Relaxed structures: MoSi2N4 on HgI2

In the stack, the two sheets are strained by up to about 3% to share a cell.

The stack (Hg6I12Mo15N60Si30), relaxed in r2SCAN+rVV10:
123
Lattice="8.6961 0 0 4.348 12.8015 0 0 0 28.0611" pbc="T T F"
I 2.174 0.001 6.99
I 6.521 0.001 6.989
I 2.175 4.268 6.99
I 6.521 4.268 6.988
I 6.522 8.535 6.99
I 10.87 8.535 6.991
Hg -0.001 0 8.782
Hg 4.349 0.001 8.783
Hg 4.35 4.266 8.78
Hg 8.696 4.266 8.78
Hg 4.348 8.536 8.782
Hg 8.695 8.538 8.782
I 4.349 2.135 10.621
I 8.696 2.136 10.619
I 4.348 6.399 10.62
I 8.696 6.397 10.62
I 4.347 10.671 10.622
I 8.696 10.669 10.623
N 3.208 1.885 14.127
N 6.108 1.885 14.123
N 9.007 1.885 14.132
N 1.759 4.446 14.117
N 4.658 4.445 14.118
N 7.558 4.446 14.117
N 3.209 7.007 14.125
N 6.108 7.006 14.122
N 9.007 7.008 14.13
N 4.658 9.564 14.125
N 7.556 9.565 14.122
N 10.455 9.566 14.119
N 6.106 12.128 14.117
N 9.005 12.129 14.121
N 11.904 12.128 14.119
Si 1.76 1.023 14.606
Si 4.659 1.024 14.606
Si 7.556 1.023 14.606
Si 3.208 3.584 14.603
Si 6.108 3.583 14.601
Si 9.007 3.585 14.605
Si 4.659 6.144 14.604
Si 7.557 6.144 14.604
Si 10.456 6.144 14.605
Si 3.208 8.704 14.605
Si 6.108 8.703 14.605
Si 9.006 8.705 14.606
Si 4.657 11.265 14.602
Si 7.555 11.265 14.601
Si 10.454 11.265 14.601
N 1.759 1.017 16.344
N 4.658 1.018 16.343
N 7.556 1.017 16.344
N 3.209 3.579 16.342
N 6.108 3.579 16.341
N 9.006 3.58 16.343
N 4.659 6.139 16.342
N 7.557 6.138 16.343
N 10.456 6.138 16.343
N 3.208 8.7 16.343
N 6.107 8.699 16.343
N 9.006 8.701 16.344
N 4.658 11.26 16.341
N 7.556 11.26 16.341
N 10.455 11.26 16.341
Mo 0.31 0.162 17.583
Mo 3.209 0.162 17.583
Mo 6.107 0.162 17.583
Mo 1.759 2.722 17.582
Mo 4.658 2.722 17.582
Mo 7.557 2.722 17.582
Mo 3.209 5.282 17.582
Mo 6.108 5.282 17.582
Mo 9.006 5.283 17.582
Mo 4.658 7.843 17.582
Mo 7.557 7.843 17.582
Mo 10.455 7.843 17.583
Mo 6.107 10.403 17.582
Mo 9.006 10.404 17.582
Mo 11.904 10.404 17.582
N 1.759 1.018 18.822
N 4.658 1.018 18.822
N 7.556 1.018 18.822
N 3.209 3.579 18.821
N 6.108 3.579 18.821
N 9.006 3.578 18.821
N 4.658 6.139 18.821
N 7.557 6.139 18.821
N 10.456 6.139 18.822
N 3.208 8.7 18.822
N 6.107 8.7 18.822
N 9.006 8.7 18.822
N 4.658 11.26 18.822
N 7.556 11.26 18.822
N 10.455 11.26 18.822
Si 1.76 1.024 20.56
Si 4.658 1.024 20.56
Si 7.557 1.024 20.56
Si 3.209 3.584 20.56
Si 6.108 3.584 20.56
Si 9.007 3.584 20.56
Si 4.659 6.144 20.56
Si 7.557 6.144 20.56
Si 10.456 6.144 20.56
Si 3.209 8.704 20.561
Si 6.107 8.704 20.561
Si 9.006 8.704 20.561
Si 4.657 11.265 20.561
Si 7.556 11.265 20.561
Si 10.454 11.265 20.561
N 3.209 1.886 21.044
N 6.108 1.886 21.044
N 9.007 1.886 21.044
N 1.76 4.446 21.044
N 4.659 4.446 21.044
N 7.557 4.446 21.044
N 3.209 7.006 21.044
N 6.108 7.006 21.044
N 9.007 7.006 21.044
N 4.658 9.566 21.044
N 7.557 9.566 21.044
N 10.455 9.566 21.044
N 6.106 12.127 21.044
N 9.005 12.127 21.044
N 11.904 12.127 21.044
